Relaxed structures from a DFT study of MeSO3H adsorbed on Si(100)-(2×1), with one OH and one H on each dimer, and every OH on the same side of the row

They can include metastable forms and reference structures, such as a clean host or a free molecule. Learned potentials proposed many of the starting structures, and made any amorphous part.

A slab (CH28O7SSi56), relaxed in r2SCAN+rVV10 with the first 32 atoms held:
93
Lattice="10.8715 0 0 0 10.8715 0 0 0 32" pbc="T T F"
H 0.806 0.806 5.006
H 6.239 0.804 5
H 1.912 1.912 5.006
H 7.35 1.914 5
H 3.524 3.524 5.006
H 8.957 3.522 5
H 4.63 4.63 5.006
H 10.068 4.632 5
H 0.804 6.239 5
H 6.242 6.242 5.006
H 7.348 7.348 5.006
H 1.914 7.35 5
H 3.522 8.957 5
H 8.959 8.959 5.006
H 4.632 10.068 5
H 10.066 10.066 5.006
Si 0 0 5.928
Si 5.436 0 5.928
Si 2.718 2.718 5.928
Si 8.154 2.718 5.928
Si 0 5.436 5.928
Si 5.436 5.436 5.928
Si 2.718 8.154 5.928
Si 8.154 8.154 5.928
Si 4.077 1.359 7.287
Si 9.513 1.359 7.287
Si 1.359 4.077 7.287
Si 6.795 4.077 7.287
Si 4.077 6.795 7.287
Si 9.513 6.795 7.287
Si 1.359 9.513 7.287
Si 6.795 9.513 7.287
Si 8.136 0.025 8.646
Si 5.471 2.7 8.641
Si 10.847 2.737 8.645
Si 8.169 5.404 8.642
Si 2.695 5.464 8.642
Si 0.025 8.147 8.646
Si 5.409 8.176 8.643
Si 2.728 10.844 8.645
Si 1.335 1.339 9.93
Si 4.093 4.09 9.908
Si 6.783 6.784 9.915
Si 9.526 9.533 9.936
Si 6.81 1.368 10.083
Si 9.502 4.063 10.081
Si 1.364 6.811 10.077
Si 4.065 9.508 10.079
Si 2.76 2.679 11.179
Si 8.182 8.12 11.199
Si 10.848 0.021 11.318
Si 5.425 5.445 11.269
Si 10.865 5.441 11.44
Si 5.445 10.867 11.445
Si 8.167 2.706 11.52
Si 2.71 8.162 11.505
Si 1.45 3.986 12.591
Si 6.881 9.416 12.629
Si 4.025 1.415 12.703
Si 6.727 4.153 12.736
Si 9.452 6.854 12.718
Si 4.135 6.739 12.783
Si 1.279 9.585 12.776
Si 9.556 1.293 12.873
Si 0.58 2.265 13.928
Si 4.931 3.212 13.925
Si 3.181 4.88 13.892
Si 7.652 5.95 13.938
Si 5.963 7.691 13.942
Si 2.247 0.516 13.951
Si 10.351 8.635 13.968
Si 8.579 10.288 13.998
H 2.674 0.196 15.344
H 5.261 2.85 15.338
H 8.03 5.588 15.338
H 10.706 8.195 15.35
O 2.467 5.094 15.407
O 0.382 3.006 15.456
O 5.589 8.232 15.466
O 7.789 10.431 15.45
H 0.975 3.771 15.574
H 6.164 8.959 15.748
O 10.789 0.145 16.065
H 2.992 5.534 16.082
H 8.278 10.609 16.272
H 10.836 2.439 16.72
S 10.434 0.473 17.427
O 10.532 2.001 17.62
O 9.152 0.01 17.893
H 1.769 0.224 18.179
H 0.765 9.638 18.453
C 0.802 10.724 18.512
H 0.577 0.19 19.521

A slab (CH28O7SSi56), relaxed in r2SCAN+rVV10 with the first 32 atoms held:
93
Lattice="10.8715 0 0 0 10.8715 0 0 0 32" pbc="T T F"
H 0.806 0.806 5.006
H 6.239 0.804 5
H 1.912 1.912 5.006
H 7.35 1.914 5
H 3.524 3.524 5.006
H 8.957 3.522 5
H 4.63 4.63 5.006
H 10.068 4.632 5
H 0.804 6.239 5
H 6.242 6.242 5.006
H 7.348 7.348 5.006
H 1.914 7.35 5
H 3.522 8.957 5
H 8.959 8.959 5.006
H 4.632 10.068 5
H 10.066 10.066 5.006
Si 0 0 5.928
Si 5.436 0 5.928
Si 2.718 2.718 5.928
Si 8.154 2.718 5.928
Si 0 5.436 5.928
Si 5.436 5.436 5.928
Si 2.718 8.154 5.928
Si 8.154 8.154 5.928
Si 4.077 1.359 7.287
Si 9.513 1.359 7.287
Si 1.359 4.077 7.287
Si 6.795 4.077 7.287
Si 4.077 6.795 7.287
Si 9.513 6.795 7.287
Si 1.359 9.513 7.287
Si 6.795 9.513 7.287
Si 8.13 0.02 8.643
Si 5.446 2.69 8.643
Si 10.852 2.744 8.646
Si 8.19 5.418 8.642
Si 2.691 5.456 8.645
Si 0.015 8.121 8.643
Si 5.416 8.179 8.642
Si 2.743 10.865 8.645
Si 1.372 1.382 9.934
Si 4.05 4.056 9.925
Si 6.815 6.808 9.912
Si 9.5 9.497 9.918
Si 6.788 1.356 10.075
Si 9.53 4.089 10.088
Si 1.343 6.778 10.084
Si 4.082 9.525 10.072
Si 5.477 5.393 11.174
Si 0.032 10.836 11.195
Si 2.687 2.748 11.317
Si 8.149 8.157 11.28
Si 8.164 2.713 11.447
Si 2.71 8.157 11.436
Si 5.435 0.004 11.493
Si 0.01 5.426 11.534
Si 9.604 1.26 12.625
Si 4.166 6.7 12.582
Si 4.002 1.428 12.746
Si 6.739 4.132 12.704
Si 1.302 9.572 12.715
Si 9.448 6.867 12.759
Si 6.854 9.461 12.784
Si 1.397 4.016 12.888
Si 2.214 0.486 13.949
Si 4.955 3.22 13.938
Si 3.303 4.982 13.927
Si 7.634 5.934 13.923
Si 5.892 7.601 13.883
Si 10.373 8.675 13.938
Si 8.687 10.411 13.943
Si 0.433 2.129 13.993
H 2.579 0.087 15.342
H 5.332 2.889 15.345
H 7.904 5.565 15.344
H 10.766 8.357 15.344
O 10.761 5.388 15.399
O 5.185 7.796 15.404
O 8.325 0.066 15.475
O 10.58 2.184 15.477
O 3.18 5.673 15.48
H 3.836 6.385 15.607
H 8.92 0.771 15.773
H 5.667 8.307 16.061
H 10.839 2.815 16.177
H 2.107 5.921 16.482
S 0.097 5.346 16.824
O 1.386 6.12 17.192
H 9.761 7.316 17.219
O 0.116 4.033 17.431
H 8.811 5.826 17.531
C 9.77 6.323 17.663
H 10.043 6.361 18.716

A slab (CH28O7SSi56), relaxed in r2SCAN+rVV10 with the first 32 atoms held:
93
Lattice="10.8715 0 0 0 10.8715 0 0 0 32" pbc="T T F"
H 0.806 0.806 5.006
H 6.239 0.804 5
H 1.912 1.912 5.006
H 7.35 1.914 5
H 3.524 3.524 5.006
H 8.957 3.522 5
H 4.63 4.63 5.006
H 10.068 4.632 5
H 0.804 6.239 5
H 6.242 6.242 5.006
H 7.348 7.348 5.006
H 1.914 7.35 5
H 3.522 8.957 5
H 8.959 8.959 5.006
H 4.632 10.068 5
H 10.066 10.066 5.006
Si 0 0 5.928
Si 5.436 0 5.928
Si 2.718 2.718 5.928
Si 8.154 2.718 5.928
Si 0 5.436 5.928
Si 5.436 5.436 5.928
Si 2.718 8.154 5.928
Si 8.154 8.154 5.928
Si 4.077 1.359 7.287
Si 9.513 1.359 7.287
Si 1.359 4.077 7.287
Si 6.795 4.077 7.287
Si 4.077 6.795 7.287
Si 9.513 6.795 7.287
Si 1.359 9.513 7.287
Si 6.795 9.513 7.287
Si 8.134 0.024 8.64
Si 5.459 2.709 8.645
Si 10.848 2.739 8.643
Si 8.166 5.409 8.645
Si 2.697 5.463 8.645
Si 0.035 8.135 8.643
Si 5.411 8.173 8.645
Si 2.733 10.84 8.645
Si 1.347 1.347 9.92
Si 4.087 4.1 9.93
Si 6.772 6.777 9.928
Si 9.529 9.523 9.913
Si 6.801 1.368 10.069
Si 9.51 4.076 10.076
Si 1.376 6.807 10.087
Si 4.062 9.492 10.084
Si 2.74 2.697 11.2
Si 8.192 8.116 11.188
Si 10.867 0 11.275
Si 5.408 5.461 11.307
Si 5.431 10.869 11.434
Si 8.157 2.718 11.485
Si 0.013 5.435 11.453
Si 2.729 8.14 11.535
Si 6.882 9.421 12.606
Si 4.02 1.418 12.697
Si 1.451 3.996 12.651
Si 6.729 4.143 12.733
Si 9.463 6.855 12.713
Si 9.57 1.301 12.775
Si 1.293 9.586 12.757
Si 4.124 6.726 12.878
Si 2.217 0.534 13.916
Si 0.525 2.253 13.934
Si 4.95 3.185 13.932
Si 7.679 5.929 13.935
Si 6.021 7.683 13.928
Si 10.359 8.658 13.938
Si 8.611 10.324 13.902
Si 3.192 4.834 14.005
H 2.603 0.252 15.327
H 5.313 2.786 15.326
H 8.049 5.592 15.343
O 2.784 8.331 15.322
H 10.659 8.291 15.356
O 7.914 10.545 15.42
O 0.138 2.723 15.482
O 5.849 8.318 15.498
O 2.68 4.838 15.572
H 6.447 9.065 15.673
H 0.768 3.354 15.855
H 2.34 5.618 16.05
H 8.398 0.213 16.053
H 4.841 8.031 16.562
S 2.708 8.038 16.729
O 1.885 6.926 17.137
O 4.14 7.815 17.284
H 1.141 9.668 17.282
H 2.813 10.285 17.413
C 2.151 9.449 17.624
H 2.156 9.197 18.682

A slab (CH28O7SSi56), relaxed in r2SCAN+rVV10 with the first 32 atoms held:
93
Lattice="10.8715 0 0 0 10.8715 0 0 0 32" pbc="T T F"
H 0.806 0.806 5.006
H 6.239 0.804 5
H 1.912 1.912 5.006
H 7.35 1.914 5
H 3.524 3.524 5.006
H 8.957 3.522 5
H 4.63 4.63 5.006
H 10.068 4.632 5
H 0.804 6.239 5
H 6.242 6.242 5.006
H 7.348 7.348 5.006
H 1.914 7.35 5
H 3.522 8.957 5
H 8.959 8.959 5.006
H 4.632 10.068 5
H 10.066 10.066 5.006
Si 0 0 5.928
Si 5.436 0 5.928
Si 2.718 2.718 5.928
Si 8.154 2.718 5.928
Si 0 5.436 5.928
Si 5.436 5.436 5.928
Si 2.718 8.154 5.928
Si 8.154 8.154 5.928
Si 4.077 1.359 7.287
Si 9.513 1.359 7.287
Si 1.359 4.077 7.287
Si 6.795 4.077 7.287
Si 4.077 6.795 7.287
Si 9.513 6.795 7.287
Si 1.359 9.513 7.287
Si 6.795 9.513 7.287
Si 8.131 0.019 8.646
Si 5.455 2.687 8.641
Si 10.85 2.744 8.646
Si 8.187 5.417 8.642
Si 2.692 5.457 8.643
Si 0.013 8.128 8.645
Si 5.415 8.179 8.643
Si 2.74 10.863 8.646
Si 1.365 1.377 9.934
Si 4.064 4.062 9.912
Si 6.813 6.806 9.913
Si 9.501 9.503 9.93
Si 6.791 1.353 10.08
Si 9.521 4.083 10.087
Si 1.345 6.785 10.079
Si 4.08 9.525 10.074
Si 5.473 5.399 11.182
Si 0.019 10.85 11.219
Si 2.71 2.739 11.283
Si 8.149 8.151 11.28
Si 2.709 8.159 11.441
Si 8.162 2.71 11.462
Si 0.004 5.432 11.513
Si 5.437 10.87 11.495
Si 4.161 6.704 12.598
Si 9.596 1.27 12.677
Si 4.004 1.429 12.741
Si 6.734 4.135 12.71
Si 1.293 9.568 12.721
Si 1.416 4.015 12.816
Si 9.446 6.862 12.762
Si 6.847 9.444 12.782
Si 2.219 0.478 13.947
Si 4.944 3.225 13.938
Si 3.278 4.977 13.918
Si 7.639 5.925 13.939
Si 5.894 7.586 13.905
Si 0.487 2.158 13.969
Si 10.371 8.667 13.953
Si 8.668 10.389 13.952
H 2.586 0.101 15.345
H 5.314 2.89 15.347
H 7.916 5.561 15.358
O 5.203 7.768 15.43
H 10.758 8.339 15.354
O 10.866 2.451 15.526
O 3.073 5.64 15.475
O 8.223 10.864 15.481
H 3.762 6.308 15.649
H 10.684 3.401 15.67
O 10.649 5.141 15.737
H 8.831 0.611 15.902
H 5.766 8.129 16.122
H 1.926 6.109 16.403
S 10.785 5.765 17.041
O 1.281 6.502 17.086
O 9.772 6.665 17.487
H 0.918 3.824 17.921
C 0.107 4.478 18.235
H 10.041 3.925 18.272
H 0.318 4.937 19.197

A slab (CH28O7SSi56), relaxed in r2SCAN+rVV10 with the first 32 atoms held:
93
Lattice="10.8715 0 0 0 10.8715 0 0 0 32" pbc="T T F"
H 0.806 0.806 5.006
H 6.239 0.804 5
H 1.912 1.912 5.006
H 7.35 1.914 5
H 3.524 3.524 5.006
H 8.957 3.522 5
H 4.63 4.63 5.006
H 10.068 4.632 5
H 0.804 6.239 5
H 6.242 6.242 5.006
H 7.348 7.348 5.006
H 1.914 7.35 5
H 3.522 8.957 5
H 8.959 8.959 5.006
H 4.632 10.068 5
H 10.066 10.066 5.006
Si 0 0 5.928
Si 5.436 0 5.928
Si 2.718 2.718 5.928
Si 8.154 2.718 5.928
Si 0 5.436 5.928
Si 5.436 5.436 5.928
Si 2.718 8.154 5.928
Si 8.154 8.154 5.928
Si 4.077 1.359 7.287
Si 9.513 1.359 7.287
Si 1.359 4.077 7.287
Si 6.795 4.077 7.287
Si 4.077 6.795 7.287
Si 9.513 6.795 7.287
Si 1.359 9.513 7.287
Si 6.795 9.513 7.287
Si 8.13 0.018 8.641
Si 5.445 2.693 8.645
Si 10.852 2.746 8.644
Si 8.185 5.422 8.645
Si 2.689 5.458 8.643
Si 0.017 8.121 8.645
Si 5.417 8.177 8.643
Si 2.746 10.86 8.645
Si 1.374 1.381 9.924
Si 4.051 4.066 9.925
Si 6.811 6.81 9.923
Si 9.498 9.495 9.919
Si 6.787 1.349 10.069
Si 9.533 4.096 10.084
Si 1.347 6.78 10.088
Si 4.082 9.516 10.075
Si 5.457 5.411 11.19
Si 0.033 10.84 11.187
Si 2.69 2.743 11.302
Si 8.157 8.154 11.29
Si 8.16 2.719 11.428
Si 0.01 5.434 11.537
Si 2.717 8.149 11.452
Si 5.441 10.862 11.49
Si 9.602 1.273 12.611
Si 4.159 6.701 12.641
Si 4.008 1.422 12.728
Si 6.736 4.13 12.681
Si 1.294 9.571 12.708
Si 9.451 6.867 12.781
Si 6.852 9.448 12.795
Si 1.421 4.029 12.867
Si 2.218 0.483 13.931
Si 0.465 2.147 13.938
Si 4.963 3.207 13.917
Si 7.64 5.904 13.924
Si 5.913 7.581 13.927
Si 8.707 10.408 13.92
Si 3.3 4.962 13.978
Si 10.383 8.68 13.961
H 2.562 0.106 15.336
H 5.368 2.844 15.313
H 7.891 5.491 15.33
O 0.022 5.559 15.322
H 10.77 8.418 15.374
O 8.5 0.101 15.494
O 10.718 2.33 15.508
O 3.116 5.514 15.533
O 5.302 7.787 15.479
H 7.668 0.549 15.675
H 10.086 1.623 15.717
H 3.722 6.24 15.742
H 5.961 7.889 16.174
H 10.325 3.536 16.492
S 10.469 5.646 16.698
O 9.99 4.221 17.147
O 9.455 6.585 17.069
H 1.759 5.183 17.505
H 1.37 6.921 17.494
C 0.998 5.925 17.731
H 0.662 5.874 18.764

A slab (CH28O7SSi56), relaxed in r2SCAN+rVV10 with the first 32 atoms held:
93
Lattice="10.8715 0 0 0 10.8715 0 0 0 32" pbc="T T F"
H 0.806 0.806 5.006
H 6.239 0.804 5
H 1.912 1.912 5.006
H 7.35 1.914 5
H 3.524 3.524 5.006
H 8.957 3.522 5
H 4.63 4.63 5.006
H 10.068 4.632 5
H 0.804 6.239 5
H 6.242 6.242 5.006
H 7.348 7.348 5.006
H 1.914 7.35 5
H 3.522 8.957 5
H 8.959 8.959 5.006
H 4.632 10.068 5
H 10.066 10.066 5.006
Si 0 0 5.928
Si 5.436 0 5.928
Si 2.718 2.718 5.928
Si 8.154 2.718 5.928
Si 0 5.436 5.928
Si 5.436 5.436 5.928
Si 2.718 8.154 5.928
Si 8.154 8.154 5.928
Si 4.077 1.359 7.287
Si 9.513 1.359 7.287
Si 1.359 4.077 7.287
Si 6.795 4.077 7.287
Si 4.077 6.795 7.287
Si 9.513 6.795 7.287
Si 1.359 9.513 7.287
Si 6.795 9.513 7.287
Si 8.126 0.023 8.641
Si 5.448 2.698 8.647
Si 10.865 2.736 8.645
Si 8.176 5.417 8.641
Si 2.694 5.455 8.648
Si 0.022 8.125 8.64
Si 5.416 8.173 8.643
Si 2.737 10.866 8.645
Si 4.06 4.067 9.938
Si 6.788 6.784 9.928
Si 9.505 9.503 9.907
Si 1.38 1.38 9.953
Si 6.785 1.359 10.075
Si 9.53 4.083 10.06
Si 1.356 6.791 10.084
Si 4.078 9.525 10.06
Si 5.437 5.407 11.245
Si 8.155 8.142 11.239
Si 0.011 10.849 11.21
Si 2.73 2.732 11.326
Si 8.176 2.719 11.433
Si 2.721 8.174 11.447
Si 0 5.426 11.49
Si 5.426 10.869 11.478
Si 9.58 1.265 12.665
Si 6.768 4.128 12.699
Si 4.151 6.752 12.672
Si 9.443 6.864 12.729
Si 6.863 9.438 12.718
Si 1.286 9.58 12.712
Si 4.02 1.403 12.787
Si 1.4 4.019 12.811
Si 0.462 2.159 13.949
Si 7.644 5.942 13.93
Si 5.918 7.653 13.935
Si 10.371 8.659 13.93
Si 8.654 10.368 13.923
Si 2.199 0.471 13.977
Si 3.033 5.209 14.042
Si 5.225 2.989 14.056
O 4.182 4.163 14.589
H 5.923 2.394 15.221
H 8.01 5.564 15.332
O 2.346 5.97 15.332
H 10.736 8.308 15.335
H 2.503 0.046 15.37
O 5.335 8.026 15.449
O 10.739 2.419 15.517
O 8.14 10.772 15.452
H 10.307 3.271 15.638
H 2.833 6.729 15.67
H 8.703 0.509 15.94
H 5.809 8.701 15.944
O 3.77 1.946 16.79
S 2.71 2.963 16.85
H 0.782 2.184 17.135
H 4.173 4.614 17.659
O 1.479 2.403 17.784
C 3.27 4.159 18.062
H 2.494 4.907 18.211
H 3.483 3.614 18.981
